Relaxed surfaces of Mg2PtSi (P63/mmc)

Miller indices refer to the conventional cell with roughly a = 4.2 Å, c = 8.5 Å. A slab's termination, or an adsorbate's site, needn't be the most stable one. Unless it was free, the lattice is the bulk crystal's, which may come from another functional.

A (0001) slab (8 Mg, 4 Pt and 4 Si atoms), relaxed in r2SCAN:
16
Lattice="4.2738 0 0 -2.1369 3.7012 0 0 0 29.917" pbc="T T F"
Mg 2.137 1.234 7.247
Si 0 0 8.525
Pt 0 2.467 8.61
Mg 2.137 1.234 9.998
Mg 0 2.467 11.43
Si 0 0 12.84
Pt 2.137 1.234 12.828
Mg 0 2.467 14.238
Mg 2.137 1.234 15.679
Si 0 0 17.077
Pt 0 2.467 17.089
Mg 2.137 1.234 18.487
Mg 0 2.467 19.919
Pt 2.137 1.234 21.307
Si 0 0 21.392
Mg 0 2.467 22.67
